Relaxed structures: Pd2Ge on Cd2SeTe(001)

The contact is strained to fit the semiconductor's face, in one or more orientations, and the learned potential PET-MAD chose the terminations. DFT then relaxed each cell, with the semiconductor's middle held.

A periodic cell with two interfaces (Cd40Ge32Pd74Se20Te26), relaxed in r2SCAN:
192
Lattice="-9.0005 4.5008 0 -4.5002 -9.0015 0 1.4557 -6.2132 43.1789" pbc="T T T"
Cd -6.75 -6.751 0
Cd -11.251 -2.25 0
Cd -6.75 -2.25 0
Cd -2.25 -2.25 0
Cd -6.75 2.25 0
Te -9 -6.751 1.693
Te -4.5 -6.751 1.693
Te -9.001 -2.25 1.693
Te -4.5 -2.25 1.693
Te -9.001 2.25 1.693
Cd -4.5 -9.002 3.385
Cd -9.001 -4.501 3.385
Cd -4.5 -4.501 3.385
Cd -9.001 0 3.385
Cd -4.5 0 3.385
Se -11.251 -4.501 4.854
Se -6.75 -4.501 4.854
Se -2.25 -4.501 4.854
Se -6.75 0 4.854
Se -2.25 0 4.854
Cd -6.75 -6.751 6.324
Cd -11.251 -2.25 6.324
Cd -6.75 -2.25 6.324
Cd -2.25 -2.25 6.324
Cd -6.75 2.25 6.324
Te -9.024 -6.76 8.05
Te -4.491 -6.793 7.983
Te -9.005 -2.313 8.016
Te -4.5 -2.193 7.999
Te -8.986 2.189 8.001
Cd -4.56 -4.501 9.596
Cd -4.441 -9.063 9.664
Cd -8.85 -0.076 9.701
Cd -9.036 -4.526 9.802
Cd -4.589 0.004 9.793
Se -2.215 -4.304 10.983
Se -6.692 -8.94 11.106
Se -6.716 -4.466 11.09
Se -11.347 -4.297 11.313
Se -6.782 -0.14 11.332
Cd -11.154 -6.697 12.238
Cd -6.388 -6.579 12.538
Cd -2.401 -2.098 12.562
Cd -2.451 -5.95 12.954
Te -8.775 -3.075 13.678
Te -4.888 -3.191 13.77
Te -8.866 -7.243 13.873
Pd -11.326 -3.734 14.391
Cd -7.217 -0.788 14.476
Te -8.719 1.753 14.514
Pd -4.406 -0.775 14.581
Te -4.971 -8.154 14.676
Pd -4.552 -5.561 14.769
Pd -2.329 -2.847 15.224
Pd -10.02 -1.249 15.339
Pd -8.906 -5.11 15.446
Pd -11.894 -5.657 16.63
Ge -2.946 -4.835 16.641
Pd -4.965 -3.253 16.622
Ge -10.317 -3.503 16.744
Ge -9.758 -6.959 16.761
Pd -7.858 -2.654 16.793
Ge -3.569 -1.182 16.839
Pd -3.757 -7.222 16.863
Pd -6.438 -5.91 16.938
Pd -5.991 -0.331 16.909
Pd -5.725 -9.413 16.988
Pd -8.791 0.742 16.983
Pd -8.028 -8.066 18.162
Pd -1.272 -5.95 18.204
Pd -8.927 -5.072 18.242
Pd -2.24 -2.891 18.155
Ge -6.55 -3.984 18.448
Ge -7.758 -0.911 18.55
Ge -4.331 -10.805 18.56
Ge -5.519 -7.508 18.573
Pd -3.993 -5.093 18.921
Pd -2.464 -8.461 19.04
Pd -10.726 -7.314 19.047
Pd -4.666 -1.643 19.104
Pd -0.273 -3.9 19.939
Pd -6.228 -9.609 19.965
Pd -7.044 -6.126 20.004
Pd -8.487 -2.894 20.061
Ge -8.891 -8.544 20.45
Ge -2.122 -6.353 20.445
Ge -3.163 -3.132 20.436
Ge -9.922 -5.327 20.477
Pd -3.448 -10.444 20.812
Pd -4.466 -7.291 20.758
Pd -5.687 -3.711 20.751
Pd -6.74 -0.558 20.755
Ge -5.087 -9.238 22.211
Pd -2.125 -8.273 22.228
Pd -7.288 -7.957 22.232
Pd -0.521 -5.707 22.232
Pd -1.556 -2.598 22.224
Ge -7.275 -2.498 22.227
Pd -4.368 -1.525 22.212
Ge -8.161 0.972 22.249
Pd -10.163 -7.195 22.284
Ge -5.901 -5.775 22.251
Pd -8.313 -4.863 22.28
Pd -3.389 -4.948 22.257
Pd -3.474 -10.478 23.714
Pd -4.509 -7.292 23.683
Pd -5.668 -3.741 23.693
Pd -6.757 -0.539 23.688
Ge -2.077 -6.415 24.029
Ge -10.015 -5.236 24.045
Ge -3.213 -2.983 24.049
Ge -8.831 -8.664 24.05
Pd -6.249 -9.639 24.407
Pd -8.46 -2.888 24.4
Pd -0.389 -3.925 24.544
Pd -7.103 -6.21 24.561
Pd -10.519 -7.325 25.383
Pd -3.725 -5.074 25.381
Pd -2.682 -8.433 25.491
Pd -4.883 -1.69 25.481
Ge -4.454 -10.842 25.927
Ge -5.48 -7.609 25.912
Ge -6.685 -4.101 25.879
Ge -7.773 -0.84 25.888
Pd -1.169 -6.082 26.304
Pd -9.069 -4.966 26.303
Pd -7.923 -8.352 26.353
Pd -2.313 -2.681 26.365
Pd -4.939 -3.65 27.532
Pd -2.735 -10.355 27.611
Pd -10.63 -9.194 27.574
Pd -3.831 -6.933 27.638
Pd -6.765 -6.087 27.646
Pd -0.017 -3.819 27.673
Pd -7.883 -2.719 27.688
Pd -5.649 -9.394 27.777
Ge -1.563 -8.071 27.791
Ge -9.456 -6.983 27.765
Ge -2.604 -4.696 27.825
Ge -8.33 -10.327 27.859
Pd -9.116 -5.022 29.21
Pd -8.046 -8.313 29.339
Pd -1.162 -6.128 29.292
Pd -2.344 -2.676 29.347
Ge -4.334 -10.837 29.443
Ge -6.548 -4.179 29.378
Ge -7.682 -0.756 29.418
Ge -5.405 -7.33 29.471
Pd -5.427 -1.922 29.734
Pd -11.073 -7.498 29.842
Pd -4.162 -5.125 29.834
Pd -2.995 -8.59 29.924
Pd -4.655 -12.827 30.835
Pd -5.759 -9.324 30.822
Pd -6.987 -6.084 30.897
Pd -7.958 -2.742 30.858
Te -9.912 -4.344 31.653
Te -2.603 -3.996 31.838
Te -8.052 -8.542 32.044
Te -3.849 -8.485 32.479
Te -11.59 -8.294 32.461
Te -6.272 -3.996 32.537
Cd -7.603 -10.841 33.774
Cd -7.585 -6.239 33.816
Cd -7.631 -1.755 33.782
Cd -3.074 -6.068 33.858
Cd -3.13 -10.676 34.152
Se -0.822 -6.216 35.311
Se -9.8 -10.718 35.357
Se -5.455 -10.73 35.423
Se -9.755 -6.185 35.41
Se -5.304 -6.227 35.387
Cd -5.295 -12.964 36.855
Cd -9.795 -8.464 36.855
Cd -5.295 -8.464 36.855
Cd -0.794 -8.464 36.855
Cd -5.295 -3.963 36.855
Te -3.045 -12.964 38.548
Te -7.545 -8.464 38.548
Te -3.045 -8.464 38.548
Te -7.545 -3.963 38.548
Te -3.045 -3.963 38.548
Cd -7.545 -10.714 40.239
Cd -3.045 -10.714 40.239
Cd -7.545 -6.213 40.239
Cd -3.045 -6.213 40.239
Cd -7.545 -1.712 40.239
Se -9.795 -10.714 41.709
Se -5.295 -10.714 41.709
Se -9.795 -6.213 41.709
Se -5.295 -6.213 41.709
Se -0.794 -6.213 41.709

A periodic cell with two interfaces (Cd34Ge24Pd53Se16Te20), relaxed in r2SCAN:
147
Lattice="-4.5002 4.5008 0 -9.0005 -9.0015 0 -0.5177 3.1501 42.1093" pbc="T T T"
Cd -6.75 -6.751 0
Cd -6.75 -2.25 0
Cd -2.25 -2.25 0
Cd -2.25 2.25 0
Te -9.001 -6.751 1.693
Te -9.001 -2.25 1.693
Te -4.5 -2.25 1.693
Te -4.5 2.25 1.693
Cd -9.001 -4.501 3.385
Cd -9 0 3.385
Cd -4.5 0 3.385
Cd -4.5 4.501 3.385
Se -11.251 -4.501 4.854
Se -6.75 -4.501 4.854
Se -6.75 0 4.854
Se -2.25 0 4.854
Cd -11.251 -2.25 6.324
Cd -6.75 -2.25 6.324
Cd -6.75 2.25 6.324
Cd -2.25 2.25 6.324
Te -9.002 -6.788 8.033
Te -4.502 -2.254 8.018
Te -9.008 -2.208 8.008
Te -4.5 2.226 8.011
Cd -9.052 -4.482 9.647
Cd -4.548 -0.01 9.725
Cd -4.514 4.448 9.735
Cd -8.976 0.015 9.754
Se -6.804 -4.366 11.104
Se -11.249 -4.556 11.182
Se -2.29 -0.113 11.177
Se -6.75 0.029 11.262
Cd -11.332 -2.159 12.43
Cd -2.245 2.146 12.599
Cd -6.592 -2.237 12.752
Cd -6.843 2.247 12.816
Te -9.11 -1.884 14.113
Te -8.957 -7.105 14.297
Te -4.438 2.105 14.39
Te -4.556 -2.328 14.713
Cd -9.584 -4.548 15.254
Pd -4.131 -0.033 16.073
Pd -2.325 2.352 16.147
Pd -8.911 -0.124 16.219
Pd -10.731 -2.302 16.333
Pd -12.909 -3.94 16.698
Pd -6.263 -1.669 16.794
Pd -7.198 -4.253 16.905
Pd -5.041 2.551 16.961
Ge -1.999 -0.022 17.245
Ge -8.603 -2.33 17.549
Ge -5.948 0.508 17.838
Ge -8.102 -6.242 17.897
Pd -7.721 2.358 17.942
Pd -9.883 -4.468 18.006
Ge -5.438 -3.5 18.436
Ge -3.131 3.245 18.379
Pd -1.212 1.769 18.673
Pd -7.996 -0.361 18.874
Pd -3.771 0.795 19.115
Pd -10.485 -1.415 19.252
Pd -12.124 -3.625 19.52
Pd -5.458 -1.392 19.611
Pd -5.321 3.659 19.715
Pd -7.707 -2.955 19.958
Pd -8.594 -5.532 20.348
Ge -3.233 -1.437 20.443
Pd -6.269 1.174 20.38
Ge -10.047 -3.639 20.768
Ge -0.52 1.318 21.035
Pd -2.35 3.093 21
Ge -7.21 -0.851 21.323
Pd -8.937 1.003 21.377
Ge -6.68 -4.792 21.599
Ge -4.428 1.833 21.708
Pd -2.568 0.318 21.895
Pd -9.326 -1.739 22.153
Pd -11.89 -2.712 22.383
Pd -5.081 -0.458 22.677
Pd -4.502 4.017 22.654
Pd -6.712 -2.728 22.877
Pd -8.924 -4.371 23.119
Pd -6.583 2.293 23.22
Pd -0.996 2.077 23.419
Ge -11.352 -4.951 23.684
Pd -7.592 -0.161 23.851
Ge -9.023 1.783 23.887
Pd -3.689 1.735 24.305
Ge -6.351 4.454 24.383
Ge -8.526 -2.248 24.523
Pd -10.332 -0.306 24.602
Ge -12.612 -1.702 24.753
Pd -10.695 -3.075 25.123
Ge -5.701 0.535 25.198
Pd -3.8 -1.044 25.426
Pd -4.156 4.835 25.428
Pd -6.388 -1.964 25.877
Pd -8.235 -4.176 26.037
Pd -1.7 3.289 26.005
Pd -5.574 2.664 26.372
Pd -7.843 0.908 26.654
Pd -2.143 0.707 26.8
Pd -9.059 -1.607 26.949
Ge -10.472 0.334 27.085
Pd -11.827 -1.855 27.492
Ge -10.198 -3.792 27.624
Pd -4.97 0.256 27.666
Ge -3.398 2.551 27.761
Ge -4.464 5.368 27.822
Ge -7.504 3.146 28.024
Ge -7.121 -0.995 28.283
Pd -5.17 -2.435 28.609
Pd -10.018 -6.033 28.726
Pd -7.901 -3.487 28.778
Pd -5.208 3.361 29.133
Pd -2.863 0.794 29.54
Pd -7.069 1.132 29.491
Pd -11.788 -3.835 29.63
Cd -11.5 -1.156 30.097
Te -9.361 0.823 30.996
Te -9.49 -3.644 31.099
Te -4.995 0.934 31.134
Te -5.129 5.427 31.123
Cd -5.041 -1.418 32.734
Cd -9.558 -5.826 32.913
Cd -9.438 -1.422 32.881
Cd -5.08 3.142 32.874
Se -11.736 -1.351 34.294
Se -7.222 -1.356 34.32
Se -7.339 3.147 34.315
Se -2.804 3.16 34.334
Cd -11.768 -3.601 35.785
Cd -7.268 -3.601 35.785
Cd -7.268 0.9 35.785
Cd -2.768 0.9 35.785
Te -9.518 -3.601 37.478
Te -9.518 0.9 37.478
Te -5.018 0.9 37.478
Te -5.018 5.4 37.478
Cd -9.518 -5.851 39.17
Cd -9.518 -1.351 39.17
Cd -5.018 -1.351 39.17
Cd -5.018 3.15 39.17
Se -11.768 -1.351 40.639
Se -7.268 -1.351 40.639
Se -7.268 3.15 40.639
Se -2.768 3.15 40.639

A periodic cell with two interfaces (Cd33Ge19Pd46Se16Te20), relaxed in r2SCAN:
134
Lattice="4.5002 4.5008 0 -9.0005 9.0015 0 5.5973 -1.2413 38.7761" pbc="T T T"
Cd -2.25 2.25 0
Cd 2.25 2.25 0
Cd -6.75 6.751 0
Cd -2.25 6.751 0
Te 0 2.25 1.693
Te -4.5 6.751 1.693
Te 0 6.751 1.693
Te -4.5 11.252 1.693
Cd 0 4.501 3.385
Cd 4.5 4.501 3.385
Cd -4.5 9.002 3.385
Cd 0 9.002 3.385
Se -2.25 4.501 4.854
Se 2.25 4.501 4.854
Se -6.75 9.001 4.854
Se -2.25 9.001 4.854
Cd 2.25 2.25 6.324
Cd -2.25 6.751 6.324
Cd 2.25 6.751 6.324
Cd -2.25 11.252 6.324
Te -4.492 6.693 7.984
Te 0.011 6.71 8.015
Te -4.515 11.223 8.013
Te 0.004 2.2 8.067
Cd -0.03 4.474 9.744
Cd -4.387 8.927 9.671
Cd -0.069 8.942 9.722
Cd 4.547 4.428 9.771
Se 2.242 4.559 11.217
Se -2.283 4.656 11.171
Se -6.661 8.684 11.188
Se -2.241 9.279 11.155
Cd 2.375 2.109 12.005
Cd -2.422 7.051 12.388
Cd -2.167 3.903 13.736
Te -4.134 10.711 13.726
Cd 2.15 4.489 14.005
Te 0.06 6.542 14.029
Cd -6.508 8.442 14.003
Te -0.069 1.867 14.1
Te -0.086 10.623 14.259
Pd 2.45 1.994 14.897
Pd -1.584 8.472 14.954
Pd 4.495 3.873 15.544
Pd -0.062 4.124 15.725
Pd -2.384 5.875 15.687
Pd -2.409 10.919 15.87
Pd -4.181 8.084 16.139
Pd 2.671 5.763 16.433
Pd 0.108 6.789 16.715
Ge 4.241 1.71 16.843
Pd 2.408 0.079 16.938
Ge 2.029 8.314 16.964
Ge -2.045 7.763 17.373
Pd -0.188 9.557 17.405
Ge 4.81 5.436 17.605
Pd 2.122 2.773 17.69
Ge 0.829 4.898 18.079
Ge -1.494 11.627 18.164
Pd -0.704 3.043 18.414
Pd -3.082 9.752 18.365
Pd -1.538 5.633 18.804
Pd 5.141 3.312 18.951
Pd -3.808 7.207 19.131
Pd 2.951 4.984 19.253
Pd 1.143 6.979 19.59
Pd 3.501 0.305 19.728
Ge 0.784 9.412 19.792
Pd -1.297 8.175 19.86
Pd 0.987 1.426 20.066
Ge 2.935 2.811 20.295
Pd -1.6 10.877 20.665
Pd 0.647 4.159 20.827
Ge 3.356 6.926 20.835
Ge -3.297 8.888 21.008
Ge 6.224 4.01 21.36
Ge -0.611 6.383 21.417
Pd 4.776 2.01 21.656
Pd 2.241 9.077 21.737
Pd 3.728 4.592 22.029
Pd 1.598 6.304 22.405
Ge 0.038 10.341 22.458
Pd -5.144 8.331 22.669
Pd 2.161 1.767 22.771
Pd -2.513 7.279 22.77
Pd 4.049 7.314 23.201
Ge 1.614 4.143 23.547
Pd 0.009 8.162 23.531
Pd -2.191 9.952 23.508
Pd 5.781 3.583 23.803
Pd -0.575 5.519 24.017
Ge 4.298 1.586 24.052
Ge 4.633 5.506 24.732
Ge 2.242 8.357 24.667
Pd 0.7 10.407 25.017
Pd 3.303 3.464 25.234
Pd 2.169 5.997 25.242
Ge -1.768 7.53 25.271
Pd -3.995 8.651 25.315
Ge -1.474 11.723 25.284
Pd 2.471 0.876 25.771
Pd 0.513 3.247 25.796
Pd 0.421 7.801 26.421
Pd -1.576 5.35 26.621
Pd -1.718 9.679 26.631
Pd 5.683 3.233 26.87
Te 0.927 5.34 27.578
Te 4.727 0.948 27.661
Te 5.118 5.751 27.791
Te 0.601 10.057 27.999
Cd 1.173 7.697 29.405
Cd -3.249 7.959 29.436
Cd 5.779 3.373 29.53
Cd 1.251 3.262 29.654
Se 3.498 3.275 31.011
Se 7.95 3.268 31
Se -1.1 7.739 30.956
Se 3.364 7.758 30.956
Cd 3.347 1.009 32.452
Cd -1.153 5.51 32.452
Cd 3.347 5.51 32.452
Cd -1.153 10.011 32.452
Te 5.597 1.009 34.145
Te 1.097 5.51 34.145
Te 5.597 5.51 34.145
Te 1.097 10.011 34.145
Cd 1.097 3.259 35.836
Cd 5.597 3.259 35.836
Cd -3.403 7.76 35.836
Cd 1.097 7.76 35.836
Se 3.347 3.259 37.306
Se 7.847 3.259 37.306
Se -1.153 7.76 37.306
Se 3.347 7.76 37.306
